Relaxed structures from a DFT study of the reaction Mg-O-H* + HfCl4 → Mg-O-HfCl3* + HCl (next cycle's ligand exchange; following O-H* + MgCp2 → O-Mg(C5H5)* + CpH and then O-Mg(C5H5)* + H2O → O-Mg(OH)* + CpH; the grafted Mg is bonded to two O and one OH of the surface) on α-cristobalite SiO2(101) with 4.9 single silanols per nm²

They can include metastable forms and reference structures, such as a clean host or a free molecule. Learned potentials proposed many of the starting structures, and made any amorphous part.

A slab (Cl3H15HfMgO65Si32), relaxed in r2SCAN+rVV10 with the first 40 atoms held:
117
Lattice="12.8567 0 0 -2.0524 12.6918 0 0 0 27.5" pbc="T T F"
H 7.08 2.814 6
H 3.353 5.987 6
H -0.375 9.16 6
H 8.755 12.333 6
H 1.73 0.184 6.474
H 10.859 3.357 6.474
H 7.132 6.53 6.474
H 3.405 9.703 6.474
O 5.86 1.102 7.332
O 2.133 4.275 7.332
O 11.262 7.448 7.332
O 7.535 10.621 7.332
Si 6.589 2.542 7.355
Si 2.862 5.715 7.355
Si -0.866 8.888 7.355
Si 8.264 12.061 7.355
Si 2.254 0.294 7.843
O 9.266 0.518 7.774
Si 11.383 3.467 7.843
O 5.539 3.691 7.774
Si 7.656 6.64 7.843
O 1.812 6.864 7.774
Si 3.929 9.813 7.843
O 10.942 10.037 7.774
O 0 2.816 7.898
O 9.129 5.989 7.898
O 5.402 9.162 7.898
O 1.675 12.335 7.898
Si 5.232 0.017 8.345
O 2.383 1.84 8.29
Si 1.505 3.19 8.345
O 11.512 5.013 8.29
Si 10.634 6.363 8.345
O 7.785 8.186 8.29
Si 6.907 9.536 8.345
O 4.058 11.358 8.29
O 7.806 2.577 8.414
O 4.078 5.75 8.414
O 0.351 8.923 8.414
O 9.48 12.096 8.414
Si 9.104 1.722 8.843
Si 5.377 4.896 8.838
O 10.41 2.67 8.867
O 6.681 5.846 8.865
Si 1.651 8.065 8.857
O 2.955 9.02 8.86
Si 10.779 11.235 8.857
O -0.778 12.196 8.863
O 5.304 0.649 9.829
O 10.674 6.986 9.832
O 6.897 10.184 9.83
O 1.523 3.769 9.86
O 8.872 1.154 10.337
O 5.164 4.291 10.315
O 1.48 7.482 10.349
O 10.571 10.665 10.352
O 1.736 11.623 11.128
Si 4.544 0.337 11.206
O 0.042 2.158 11.327
Si 0.883 3.543 11.327
O 9.264 5.314 11.273
Si 10.052 6.731 11.296
O 5.522 8.491 11.278
Si 6.289 9.908 11.297
O 3.558 1.568 11.548
O 9.02 7.927 11.633
O -0.085 4.777 11.684
O 5.254 11.098 11.704
Si 9.399 1.346 11.85
Si 5.708 4.499 11.818
Si 1.984 7.721 11.877
Si 11.099 10.828 11.88
O 10.834 0.644 12.03
O 7.164 3.824 11.99
O -0.293 10.203 12.049
O 3.447 7.062 12.091
O 5.844 6.051 12.207
O 2.108 9.279 12.234
O 9.549 2.893 12.281
Si 8.682 4.26 12.346
O -1.681 12.393 12.295
O 5.657 0.354 12.426
Si 12.362 1.055 12.38
O 11.209 6.732 12.417
Si 4.988 7.418 12.382
O 7.477 9.94 12.389
Si 1.241 10.648 12.382
O 2.056 3.481 12.456
Si 3.432 2.691 12.695
O 8.313 0.613 12.815
O 4.664 3.722 12.781
Si -0.292 5.929 12.816
O 0.94 6.962 12.844
Si 8.786 9.063 12.765
O 10.061 10.049 12.849
Si 5.023 12.289 12.751
O 1.47 11.402 13.74
O 12.484 1.751 13.847
O 8.815 4.98 13.796
O 5.18 8.01 13.875
O 3.491 1.819 14.103
H 6.083 8.091 14.208
O 8.42 8.37 14.191
O -0.403 5.285 14.293
O 4.622 11.805 14.268
H 12.027 4.428 14.378
H 8.881 7.555 14.412
Mg 4.656 0.007 14.457
H 8.33 4.594 14.537
H 12.491 1.174 14.613
H 3.662 2.313 14.914
H 5.272 11.877 14.981
Cl 6.645 3.901 15.984
O 5.193 0.891 16.075
Cl 8.483 0.509 16.577
Hf 6.512 1.758 16.987
Cl 5.942 1.873 19.243

A slab (Cl3H15HfMgO65Si32), relaxed in r2SCAN+rVV10 with the first 40 atoms held:
117
Lattice="12.8567 0 0 -2.0524 12.6918 0 0 0 27.5" pbc="T T F"
H 7.08 2.814 6
H 3.353 5.987 6
H -0.375 9.16 6
H 8.755 12.333 6
H 1.73 0.184 6.474
H 10.859 3.357 6.474
H 7.132 6.53 6.474
H 3.405 9.703 6.474
O 5.86 1.102 7.332
O 2.133 4.275 7.332
O 11.262 7.448 7.332
O 7.535 10.621 7.332
Si 6.589 2.542 7.355
Si 2.862 5.715 7.355
Si -0.866 8.888 7.355
Si 8.264 12.061 7.355
Si 2.254 0.294 7.843
O 9.266 0.518 7.774
Si 11.383 3.467 7.843
O 5.539 3.691 7.774
Si 7.656 6.64 7.843
O 1.812 6.864 7.774
Si 3.929 9.813 7.843
O 10.942 10.037 7.774
O 0 2.816 7.898
O 9.129 5.989 7.898
O 5.402 9.162 7.898
O 1.675 12.335 7.898
Si 5.232 0.017 8.345
O 2.383 1.84 8.29
Si 1.505 3.19 8.345
O 11.512 5.013 8.29
Si 10.634 6.363 8.345
O 7.785 8.186 8.29
Si 6.907 9.536 8.345
O 4.058 11.358 8.29
O 7.806 2.577 8.414
O 4.078 5.75 8.414
O 0.351 8.923 8.414
O 9.48 12.096 8.414
Si 9.102 1.721 8.847
Si 5.377 4.898 8.839
O 10.409 2.669 8.867
O 6.683 5.846 8.865
Si 1.65 8.065 8.858
O 2.955 9.019 8.86
Si 10.778 11.236 8.859
O -0.776 12.194 8.863
O 5.299 0.636 9.838
O 10.667 6.972 9.838
O 6.923 10.188 9.822
O 1.531 3.768 9.858
O 8.863 1.158 10.342
O 5.154 4.323 10.325
O 1.471 7.487 10.351
O 10.564 10.679 10.359
Si 4.546 0.334 11.223
O 5.515 8.46 11.204
O 1.736 11.618 11.157
O 0.036 2.137 11.294
Si 0.872 3.525 11.312
O 9.246 5.299 11.282
Si 10.04 6.713 11.301
Si 6.278 9.882 11.261
O 3.556 1.561 11.564
O 9.007 7.912 11.63
O 5.217 11.058 11.635
O -0.105 4.754 11.66
Si 5.686 4.517 11.835
Si 9.36 1.324 11.87
Si 1.954 7.715 11.886
Si 11.07 10.836 11.896
O 10.81 0.649 12.045
O 7.139 3.842 11.996
O 3.43 7.083 12.102
O -0.319 10.219 12.071
O 9.491 2.866 12.326
O 5.816 6.065 12.262
O 2.068 9.27 12.267
O -1.718 12.397 12.332
O 5.663 0.355 12.447
Si 12.337 1.069 12.376
Si 8.659 4.256 12.369
O 11.2 6.718 12.421
Si 4.973 7.444 12.357
O 7.438 9.91 12.382
Si 1.216 10.651 12.407
O 2.028 3.462 12.457
Si 3.414 2.688 12.709
Si 5.002 12.211 12.727
O 8.289 0.536 12.806
O 4.635 3.732 12.778
Si -0.314 5.889 12.808
O 0.921 6.925 12.838
Si 8.758 9.044 12.761
O 10.023 10.043 12.846
O 12.47 1.826 13.815
O 8.785 5 13.806
O 5.193 8.16 13.806
O 1.451 11.398 13.767
O 3.477 1.839 14.126
H 6.091 8.115 14.163
O 8.384 8.341 14.18
O 4.606 11.605 14.199
H -0.533 4.241 14.289
O -0.466 5.201 14.26
Mg 4.654 0.009 14.449
H 8.804 7.496 14.375
H 4.727 10.661 14.361
H 12.396 1.298 14.613
H 8.655 4.452 14.592
H 3.662 2.388 14.907
Cl 8.298 2.536 15.883
O 5.341 0.862 16.002
Cl 4.76 4.074 16.298
Hf 6.151 2.249 16.857
Cl 6.228 1.82 19.148

A slab (Cl3H15HfMgO65Si32), relaxed in r2SCAN+rVV10 with the first 40 atoms held:
117
Lattice="12.8567 0 0 -2.0524 12.6918 0 0 0 27.5" pbc="T T F"
H 7.08 2.814 6
H 3.353 5.987 6
H -0.375 9.16 6
H 8.755 12.333 6
H 1.73 0.184 6.474
H 10.859 3.357 6.474
H 7.132 6.53 6.474
H 3.405 9.703 6.474
O 5.86 1.102 7.332
O 2.133 4.275 7.332
O 11.262 7.448 7.332
O 7.535 10.621 7.332
Si 6.589 2.542 7.355
Si 2.862 5.715 7.355
Si -0.866 8.888 7.355
Si 8.264 12.061 7.355
Si 2.254 0.294 7.843
O 9.266 0.518 7.774
Si 11.383 3.467 7.843
O 5.539 3.691 7.774
Si 7.656 6.64 7.843
O 1.812 6.864 7.774
Si 3.929 9.813 7.843
O 10.942 10.037 7.774
O 0 2.816 7.898
O 9.129 5.989 7.898
O 5.402 9.162 7.898
O 1.675 12.335 7.898
Si 5.232 0.017 8.345
O 2.383 1.84 8.29
Si 1.505 3.19 8.345
O 11.512 5.013 8.29
Si 10.634 6.363 8.345
O 7.785 8.186 8.29
Si 6.907 9.536 8.345
O 4.058 11.358 8.29
O 7.806 2.577 8.414
O 4.078 5.75 8.414
O 0.351 8.923 8.414
O 9.48 12.096 8.414
Si 9.105 1.72 8.845
Si 5.383 4.897 8.84
O 10.408 2.673 8.866
O 6.68 5.855 8.863
Si 1.649 8.063 8.858
O 2.953 9.018 8.861
Si 10.776 11.235 8.855
O -0.777 12.193 8.863
O 5.306 0.66 9.823
O 10.666 7.011 9.819
O 6.868 10.199 9.828
O 1.525 3.759 9.864
O 8.895 1.134 10.337
O 5.225 4.297 10.327
O 1.471 7.461 10.345
O 10.539 10.662 10.343
O 1.736 11.64 11.104
Si 4.534 0.362 11.198
O 9.24 5.322 11.22
O 0.038 2.148 11.338
Si 0.877 3.531 11.327
Si 10.01 6.747 11.263
O 5.464 8.535 11.272
Si 6.259 9.938 11.299
O 3.553 1.603 11.525
O 8.972 7.932 11.611
O -0.091 4.774 11.667
Si 5.725 4.544 11.843
O 5.239 11.124 11.761
Si 9.412 1.348 11.853
Si 1.955 7.707 11.878
Si 11.084 10.816 11.865
O -0.306 10.183 11.982
O 10.842 0.653 12.084
O 7.183 3.911 12.118
O 3.421 7.065 12.122
O 9.571 2.907 12.224
O 5.831 6.106 12.202
O 2.08 9.269 12.209
Si 1.218 10.646 12.334
O -1.678 12.375 12.285
O 5.641 0.412 12.418
Si 12.383 1.045 12.415
Si 8.735 4.283 12.359
O 11.172 6.758 12.386
Si 4.96 7.458 12.384
O 7.459 9.956 12.379
O 2.042 3.492 12.471
Si 3.437 2.715 12.686
Si 8.759 9.066 12.75
O 8.303 0.645 12.819
O 4.65 3.768 12.768
Si -0.352 5.929 12.776
O 0.911 6.929 12.843
O 10.053 10.025 12.836
Si 4.99 12.348 12.768
O 1.422 11.391 13.692
O 8.962 4.942 13.829
O 12.566 1.713 13.882
O 5.179 8.07 13.869
O 3.521 1.845 14.089
H 9.868 4.914 14.167
O -0.728 5.257 14.21
H 6.088 8.081 14.195
O 8.371 8.373 14.17
O 4.524 11.946 14.305
H 8.811 7.551 14.408
H -0.21 4.507 14.518
Mg 2.476 12.667 14.531
H -0.032 1.142 14.617
H 3.343 2.339 14.913
H 5.056 11.407 14.895
O 4.205 0.258 16.387
Cl -1.206 12.443 16.387
Cl 2.553 3.082 16.85
Hf 2.749 0.765 17.358
Cl 3.068 0.283 19.62
